Computed properties of NaLi2TlTe3 (P4/mmm)

This crystal was modelled from Li3TlTe3 (Pm-3m; itself a randomly generated crystal) by replacing 33.3% of the Li by Na in an ordered pattern.

PBE: plane-wave DFT, gave the structure
MACE-MPA-0: machine-learned potential, relaxed for itself
r2SCAN: meta-GGA DFT, relaxed for itself

Computing times, on virtual CPUs of a shared Intel Xeon (Granite Rapids) server
Method | k-points | One run
PBE | 7×7×7 | 76 s on 1 CPU
r2SCAN | 7×7×7 | 36 s on 1 CPU
MACE-MPA-0 | n/a | under 1 s on 1 CPU
One run is the wall time to compute the 7-atom cell from scratch, at fixed geometry with those k-points, plus any analysis of its bands, orbitals and charges, which differs between methods.

A machine-learned potential finds that this structure, once disturbed, distorts and gains at least 114 meV per atom. The density of states is a broadened average over interpolated bands, and can be 20% or more from the value at the Fermi level itself. The orbitals' densities at the program's own Fermi level add up to more than the PBE density of states. Two such values in three are over 10% too low, and some by half.

Tetragonal, P4/mmm (No. 123), with a = 6.221 Å, c = 5.938 Å
Na 1b (0, 0, 1/2)
Li 2f (0, 1/2, 0)
Te 2e (0, 1/2, 1/2), 1c (1/2, 1/2, 0)
Tl 1d (1/2, 1/2, 1/2)

Property | PBE | MACE-MPA-0 | r2SCAN
Formation energy (eV/atom) | −0.498 | −0.556 | −0.617
Volume per atom (Å³) | 32.83 | 33.49 | 32.31
Bulk modulus (GPa) | 25 | 25 | 27
Density of states within 0.4 eV of E_F (states/eV per atom) | 0.41 | n/a | 0.37
Shear modulus (GPa) | 8 | 9 | 10

It has no band gap in PBE, and the states at the Fermi level are mainly Te p.

At 0 K, PBE finds a vibration that is very soft or unstable.